Relaxed structures: Cu2ZnGeS4

In Cu2ZnGeS4, one Ge atom in 4 was replaced by Cr, As or Se. All runs used one cell of 32 atoms, in which the atoms and the lattice relaxed.

Cr substituting for Ge in Cu2ZnGeS4 (I-4), 1 in 4, spin-polarized, relaxed in r2SCAN (VASP):
{"group": "I-4", "cell": {"a": 7.5, "c": 21.004}, "sites": [["Cr", "2c", 0, 0.5, 0.25], ["Cu", "4e", 0, 0, 0.2474], ["Cu", "4f", 0, 0.5, 0.0014], ["Cu", "8g", 0.2468, 0.2478, 0.1255], ["Ge", "2a", 0, 0, 0], ["Ge", "2b", 0, 0, 0.5], ["Ge", "2d", 0, 0.5, 0.75], ["S", "8g", 0.0033, 0.7549, 0.4379], ["S", "8g", 0.0033, 0.2549, 0.1888], ["S", "8g", 0.0043, 0.7527, 0.9391], ["S", "8g", 0.0045, 0.2536, 0.6888], ["Zn", "8g", 0.2476, 0.2484, 0.8743]]}

Cr substituting for Ge in Cu2ZnGeS4 (I-4), 1 in 4, spin-polarized, relaxed in PBEsol (VASP):
{"group": "I-4", "cell": {"a": 7.442, "c": 20.877}, "sites": [["Cr", "2c", 0, 0.5, 0.25], ["Cu", "4e", 0, 0, 0.2477], ["Cu", "4f", 0, 0.5, 0.0008], ["Cu", "8g", 0.2477, 0.2484, 0.1258], ["Ge", "2a", 0, 0, 0], ["Ge", "2b", 0, 0, 0.5], ["Ge", "2d", 0, 0.5, 0.75], ["S", "8g", 0.0047, 0.7516, 0.4377], ["S", "8g", 0.0048, 0.2506, 0.6886], ["S", "8g", 0.0048, 0.7508, 0.9383], ["S", "8g", 0.0049, 0.2565, 0.1897], ["Zn", "8g", 0.2469, 0.7512, 0.1259]]}

As substituting for Ge in Cu2ZnGeS4 (I-4), 1 in 4, relaxed in r2SCAN (VASP):
{"group": "I-4", "cell": {"a": 7.538, "c": 21.098}, "sites": [["As", "2c", 0, 0.5, 0.25], ["Cu", "4e", 0, 0, 0.2496], ["Cu", "4f", 0, 0.5, 0.0022], ["Cu", "8g", 0.2482, 0.2487, 0.1244], ["Ge", "2a", 0, 0, 0], ["Ge", "2b", 0, 0, 0.5], ["Ge", "2d", 0, 0.5, 0.75], ["S", "8g", 0.0025, 0.756, 0.4377], ["S", "8g", 0.0036, 0.2405, 0.1861], ["S", "8g", 0.0044, 0.2552, 0.6883], ["S", "8g", 0.0048, 0.7516, 0.9403], ["Zn", "8g", 0.2457, 0.2516, 0.8755]]}

As substituting for Ge in Cu2ZnGeS4 (I-4), 1 in 4, relaxed in PBEsol (VASP):
{"group": "I-4", "cell": {"a": 7.484, "c": 21.003}, "sites": [["As", "2c", 0, 0.5, 0.25], ["Cu", "4e", 0, 0, 0.2506], ["Cu", "4f", 0, 0.5, 0.0019], ["Cu", "8g", 0.249, 0.2493, 0.1245], ["Ge", "2a", 0, 0, 0], ["Ge", "2b", 0, 0, 0.5], ["Ge", "2d", 0, 0.5, 0.75], ["S", "8g", 0.0035, 0.753, 0.4375], ["S", "8g", 0.0048, 0.2526, 0.6878], ["S", "8g", 0.0048, 0.2385, 0.1861], ["S", "8g", 0.006, 0.7493, 0.9398], ["Zn", "8g", 0.246, 0.2506, 0.8756]]}

Se substituting for Ge in Cu2ZnGeS4 (I-4), 1 in 4, relaxed in r2SCAN (VASP):
{"group": "I-4", "cell": {"a": 7.548, "c": 21.149}, "sites": [["Cu", "4e", 0, 0, 0.2487], ["Cu", "4f", 0, 0.5, 0.0032], ["Cu", "8g", 0.2459, 0.7487, 0.8764], ["Ge", "2a", 0, 0, 0], ["Ge", "2b", 0, 0, 0.5], ["Ge", "2d", 0, 0.5, 0.75], ["S", "8g", 0.0032, 0.757, 0.4376], ["S", "8g", 0.0036, 0.7503, 0.9411], ["S", "8g", 0.0036, 0.2547, 0.6886], ["S", "8g", 0.0054, 0.2347, 0.183], ["Se", "2c", 0, 0.5, 0.25], ["Zn", "8g", 0.2459, 0.2522, 0.8759]]}

Se substituting for Ge in Cu2ZnGeS4 (I-4), 1 in 4, relaxed in PBEsol (VASP):
{"group": "I-4", "cell": {"a": 7.494, "c": 21.034}, "sites": [["Cu", "4e", 0, 0, 0.25], ["Cu", "4f", 0, 0.5, 0.0029], ["Cu", "8g", 0.2464, 0.7472, 0.8763], ["Ge", "2a", 0, 0, 0], ["Ge", "2b", 0, 0, 0.5], ["Ge", "2d", 0, 0.5, 0.75], ["S", "8g", 0.0037, 0.2521, 0.6881], ["S", "8g", 0.0043, 0.754, 0.4373], ["S", "8g", 0.0045, 0.7481, 0.9406], ["S", "8g", 0.0069, 0.2333, 0.1834], ["Se", "2c", 0, 0.5, 0.25], ["Zn", "8g", 0.2463, 0.2505, 0.8758]]}
